Relaxed structures: P63/m Ca5P3O12F(11-20) on Fd-3m Si(111)

1 cell of Ca5P3O12F(11-20) on 8 of Si(111), with [0001] along [1-21]; the film is strained by −3.0% and −4.8% in the plane and +3.4% along its normal. The learned potential PET-MAD placed the film on the substrate, for up to three pairs of terminations. DFT then relaxed up to 6 Å on each side of the interface, with the rest of the substrate held and the rest of the film rigid, and the same atoms of each slab alone.

The strained slab of P63/m Ca5P3O12F(11-20) alone (40 Ca, 8 F, 96 O and 24 P atoms), relaxed in r2SCAN+rVV10:
168
Lattice="0 6.6516 0 -15.3612 0 0 0 0 33.6" pbc="T T F"
O -4.46 2.319 6.797
O -6.982 2.336 7.195
Ca -3.221 0.529 7.338
Ca -8.021 0.411 7.439
F -13.357 5.324 7.356
P -5.609 1.962 7.72
O -5.56 0.369 7.877
O -9.685 1.716 7.942
O -0.953 0.476 8.016
O -0.161 2.853 8.031
Ca -15.264 5.105 8.381
O -9.309 5.338 8.452
Ca -11.581 5.255 8.563
P -1.055 1.845 8.751
O -2.552 2.17 8.782
O -3.348 5.491 8.875
P -10.572 1.887 9.142
O -11.511 3.104 9.05
O -5.434 2.552 9.169
O -11.523 0.684 9.334
Ca -13.53 1.93 9.53
Ca -5.576 5.01 9.538
O -7.566 6.531 9.709
P -8.52 5.298 9.769
O -7.613 4.078 9.856
O -14.1 6.433 10.058
O -0.569 1.79 10.226
O -14.12 3.987 10.2
O -1.257 5.092 10.294
P -2.763 5.342 10.277
O -9.778 2.005 10.481
Ca -7.459 1.993 10.704
Ca -3.781 2.021 10.737
P -13.643 5.253 10.913
O -3.493 4.201 11.011
O -9.411 5.347 11.018
O -12.126 5.238 11.066
O -3.035 6.592 11.134
O -12.472 1.988 11.649
F -5.802 5.424 11.832
Ca -10.814 0.318 11.891
Ca -0.681 0.268 11.931
Ca -10.752 3.63 11.932
Ca -0.582 3.576 11.932
F -5.642 1.992 12.006
O -14.345 5.311 12.275
O -8.317 0.746 12.744
O -2.045 1.995 12.734
O -8.322 3.188 12.746
O -14.693 1.931 12.827
P -13.183 1.963 13.015
Ca -7.621 5.285 13.109
Ca -3.938 5.287 13.14
O -1.677 5.294 13.35
O -10.317 1.974 13.549
P -8.788 1.963 13.553
O -10.87 5.289 13.674
O -12.723 0.736 13.805
O -12.747 3.181 13.83
O -3.804 0.725 14.021
P -2.907 1.96 13.998
O -3.806 3.198 14.013
Ca -5.814 1.959 14.282
Ca -13.323 5.29 14.379
O -15.329 4.053 14.649
O -15.333 6.526 14.641
P -0.869 5.29 14.665
O -6.388 4.067 14.838
O -6.412 6.513 14.856
O -8.267 1.96 14.989
P -10.346 5.286 15.109
O -8.818 5.277 15.111
O -2.097 1.955 15.312
Ca -15.197 1.964 15.523
Ca -11.508 1.964 15.553
P -5.952 5.287 15.649
O -4.443 5.276 15.848
O -10.804 4.065 15.915
O -1.74 5.3 15.917
O -10.826 6.508 15.905
O -4.792 1.966 16.465
Ca -8.314 0.302 16.737
Ca -3.143 0.297 16.742
Ca -8.329 3.622 16.74
Ca -3.123 3.629 16.738
F -13.451 5.287 16.685
F -13.363 1.957 16.792
O -6.663 5.286 17.014
O -0.627 0.741 17.575
O -9.715 1.95 17.561
O -7.011 1.973 17.633
O -0.649 3.184 17.562
P -5.503 1.963 17.831
Ca -15.302 5.285 17.925
Ca -11.618 5.287 17.956
O -9.358 5.294 18.166
O -2.636 1.974 18.365
P -1.108 1.963 18.369
O -3.189 5.289 18.49
O -5.042 0.736 18.621
O -5.066 3.181 18.647
O -11.485 0.725 18.837
P -10.587 1.96 18.814
O -11.487 3.198 18.829
Ca -13.495 1.959 19.098
Ca -5.643 5.29 19.195
O -7.649 4.053 19.465
P -8.549 5.29 19.481
O -7.652 6.526 19.457
O -14.069 4.067 19.654
O -14.092 6.513 19.672
O -0.587 1.96 19.805
P -2.665 5.286 19.925
O -1.137 5.277 19.927
O -9.778 1.955 20.128
Ca -7.516 1.964 20.339
Ca -3.827 1.964 20.369
P -13.632 5.287 20.465
O -3.147 4.082 20.749
O -12.124 5.276 20.664
O -9.414 5.315 20.737
O -3.113 6.519 20.727
O -12.459 2.028 21.187
Ca -10.842 0.258 21.539
Ca -0.695 0.294 21.524
Ca -10.748 3.609 21.546
F -5.655 2.235 21.564
Ca -0.646 3.64 21.607
F -5.806 5.395 21.553
O -14.358 5.284 21.823
O -8.07 0.862 22.409
O -14.686 1.898 22.374
O -2.044 2.005 22.443
O -8.401 3.274 22.424
P -13.166 1.919 22.538
Ca -3.985 5.294 22.85
Ca -7.638 5.366 22.919
O -1.696 5.383 23.093
O -12.691 0.638 23.217
O -10.267 1.808 23.153
P -8.752 1.992 23.208
O -10.858 5.107 23.277
O -12.752 3.071 23.451
O -3.9 0.776 23.555
P -2.914 1.918 23.701
Ca -5.926 1.932 23.763
O -3.798 3.193 23.858
Ca -13.251 5.241 23.907
O -15.295 4 24.103
P -0.805 5.243 24.364
O -15.205 6.434 24.406
O -8.229 2.034 24.637
O -6.373 4.082 24.608
O -6.315 6.526 24.572
P -10.459 5.174 24.776
O -8.985 5.585 24.845
Ca -15.143 1.928 24.871
O -2.081 1.877 25.002
Ca -11.568 1.757 25.099
O -10.539 3.786 25.481
P -5.938 5.346 25.474
O -11.437 6.134 25.455
O -1.554 5.088 25.669
O -4.426 5.334 25.656
Ca -3.12 3.705 26.02
Ca -8.268 3.802 26.022
F -13.455 2.038 26.183
O -6.684 5.209 26.795
